Relaxed structures: Pnma YScO3(001) on P4mm BaTiO3(110)

1 cell of YScO3(001) on 2 of BaTiO3(110), with [100] along [1-10]; the film is strained by +2.4% and −1.6% in the plane and −0.1% along its normal. The learned potential PET-MAD placed the film on the substrate, for up to three pairs of terminations. DFT then relaxed up to 6 Å on each side of the interface, with the rest of the substrate held and the rest of the film rigid, and the same atoms of each slab alone.

The interface (14 Ba, 84 O, 14 Sc, 14 Ti and 14 Y atoms), relaxed in r2SCAN+rVV10:
140
Lattice="0 5.6231 0 -8.0758 0 0 0 0 51.2" pbc="T T F"
O -6.103 1.396 6.676
O -2.065 1.396 6.676
Ba -4.04 5.618 7.697
Ba -0.002 5.618 7.697
Ti -6.017 2.592 7.94
Ti -1.979 2.592 7.94
O -4.111 2.929 7.859
O -0.073 2.929 7.859
O -6.12 4.353 9.183
O -2.082 4.353 9.183
O -6.091 1.456 9.347
O -2.053 1.456 9.347
Ba -8.06 2.79 10.696
Ba -4.022 2.79 10.696
Ti -5.972 5.542 10.653
Ti -1.935 5.542 10.653
O -4.129 5.612 10.651
O -0.091 5.612 10.651
O -6.101 1.406 12.078
O -2.063 1.406 12.078
O -6.101 4.217 12.078
O -2.063 4.217 12.078
Ba -8.063 0 13.484
Ba -4.025 0 13.484
Ti -5.989 2.812 13.484
O -4.123 2.812 13.484
Ti -1.951 2.812 13.484
O -0.085 2.812 13.484
O -6.101 1.406 14.89
O -2.063 1.406 14.89
O -6.101 4.217 14.89
O -2.063 4.217 14.89
Ti -5.989 0 16.296
O -4.123 0 16.296
Ti -1.951 0 16.296
O -0.085 0 16.296
Ba -8.063 2.812 16.296
Ba -4.025 2.812 16.296
O -6.101 1.406 17.702
O -2.063 1.406 17.702
O -6.101 4.217 17.702
O -2.063 4.217 17.702
Ba -8.063 0 19.107
Ba -4.025 0 19.107
Ti -5.989 2.812 19.107
O -4.123 2.812 19.107
Ti -1.951 2.812 19.107
O -0.085 2.812 19.107
O -6.109 1.403 20.502
O -2.061 1.401 20.501
O -6.109 4.212 20.52
O -2.06 4.209 20.523
Ti -5.97 0.011 21.92
Ti -1.954 0.012 21.917
O -0.096 0.002 21.942
Ba -8.057 2.814 21.901
Ba -4.028 2.826 21.927
O -4.124 5.622 21.881
O -6.041 1.426 23.291
O -2.11 1.427 23.28
O -6.056 4.246 23.369
O -2.105 4.247 23.372
O -0.053 2.792 24.622
Ba -4.036 0.038 24.681
Ba -0.003 5.566 24.684
Ti -6.069 2.792 24.789
Ti -1.906 2.784 24.756
O -4.127 2.86 25.021
O -6.299 1.38 25.993
O -1.893 1.367 25.984
O -6.392 3.967 26.337
O -1.761 3.947 26.358
O -4.06 5.263 27.244
Y -0.003 2.606 27.338
Y -4.009 3.027 27.339
Sc -6.044 0.066 27.623
Sc -2.058 0.06 27.622
O -0.018 0.422 28.036
O -2.608 1.837 28.574
O -5.481 1.861 28.551
O -0.009 3.21 29.43
O -5.756 4.791 29.39
O -2.37 4.763 29.375
Y -4.05 0.45 30.115
Sc -6.059 2.931 30.234
Sc -2.031 2.926 30.239
Y -0.005 5.378 30.331
O -4.048 2.619 30.912
O -6.656 1.248 31.292
O -1.434 1.242 31.292
O -6.632 4.024 31.893
O -1.468 4.023 31.894
O -4.045 5.415 32.236
Y -0.01 2.586 32.816
Sc -6.062 0.111 32.935
Sc -2.023 0.11 32.937
Y -4.04 3.26 33.054
O -0.008 0.424 33.633
O -5.496 1.821 33.98
O -2.586 1.818 33.98
O -5.496 4.633 34.597
O -2.585 4.631 34.598
O -0.007 3.235 34.944
Y -4.038 0.449 35.523
Sc -6.063 2.922 35.641
Sc -2.026 2.923 35.64
Y -0.01 5.397 35.759
O -4.046 2.605 36.34
O -6.633 1.213 36.685
O -1.469 1.211 36.682
O -6.632 4.024 37.304
O -1.468 4.023 37.305
O -4.045 5.415 37.647
Y -0.01 2.586 38.227
Sc -6.062 0.111 38.346
Sc -2.023 0.11 38.347
Y -4.04 3.26 38.465
O -0.008 0.424 39.044
O -5.496 1.821 39.391
O -2.586 1.818 39.39
O -5.456 4.633 39.984
O -2.627 4.632 39.987
O -0.006 3.245 40.34
Y -4.042 0.46 40.925
Sc -6.084 2.962 41.034
Sc -2.003 2.96 41.037
Y -0.009 5.398 41.215
O -4.044 2.598 41.712
O -6.558 1.211 42.017
O -1.541 1.203 42.014
O -6.64 4.124 42.649
O -1.446 4.119 42.651
O -4.044 5.38 43.452
Sc -6.118 0.31 43.746
Y -0.002 2.66 43.7
Sc -1.966 0.309 43.75
Y -4.042 3.097 43.799
O -0.005 0.414 44.257
O -5.871 2.17 44.517
O -2.213 2.168 44.521

The strained slab of Pnma YScO3(001) alone (42 O, 14 Sc and 14 Y atoms), relaxed in r2SCAN+rVV10:
70
Lattice="0 5.6231 0 -8.0758 0 0 0 0 32" pbc="T T F"
O -6.26 3.693 7.128
O -1.833 3.692 7.127
O -4.047 5.431 7.401
Y -0.008 2.751 7.836
Y -4.045 3.2 7.921
Sc -6.012 5.546 7.908
Sc -2.083 5.545 7.908
O -0.009 0.467 8.204
O -5.49 1.733 8.979
O -2.603 1.73 8.979
O -5.589 4.657 9.641
O -2.515 4.651 9.636
O -0.01 3.251 9.921
Y -4.047 0.455 10.435
Sc -6.043 2.89 10.605
Sc -2.05 2.889 10.603
Y -0.005 5.385 10.716
O -4.047 2.605 11.294
O -6.665 1.217 11.648
O -1.426 1.215 11.646
O -6.633 4.029 12.252
O -1.468 4.027 12.253
O -4.046 5.42 12.595
Y -0.011 2.59 13.175
Sc -6.063 0.115 13.294
Sc -2.024 0.114 13.296
Y -4.041 3.264 13.414
O -0.008 0.428 13.992
O -5.497 1.825 14.339
O -2.586 1.823 14.339
O -5.497 4.637 14.956
O -2.586 4.635 14.957
O -0.008 3.239 15.303
Y -4.039 0.453 15.882
Sc -6.064 2.927 16
Sc -2.026 2.928 15.999
Y -0.011 5.401 16.118
O -4.047 2.61 16.699
O -6.633 1.218 17.044
O -1.47 1.216 17.041
O -6.633 4.029 17.663
O -1.468 4.027 17.664
O -4.046 5.42 18.006
Y -0.011 2.59 18.586
Sc -6.063 0.115 18.705
Sc -2.024 0.114 18.706
Y -4.041 3.264 18.824
O -0.008 0.428 19.403
O -5.497 1.825 19.75
O -2.586 1.823 19.749
O -5.456 4.637 20.343
O -2.628 4.637 20.346
O -0.007 3.25 20.699
Y -4.042 0.464 21.285
Sc -6.085 2.966 21.393
Sc -2.003 2.964 21.396
Y -0.009 5.402 21.574
O -4.044 2.602 22.071
O -6.558 1.216 22.377
O -1.542 1.208 22.374
O -6.641 4.128 23.008
O -1.447 4.123 23.011
O -4.045 5.384 23.811
Sc -6.119 0.315 24.105
Sc -1.966 0.314 24.109
Y -0.003 2.664 24.06
Y -4.043 3.102 24.158
O -0.006 0.418 24.616
O -5.872 2.174 24.877
O -2.214 2.172 24.88
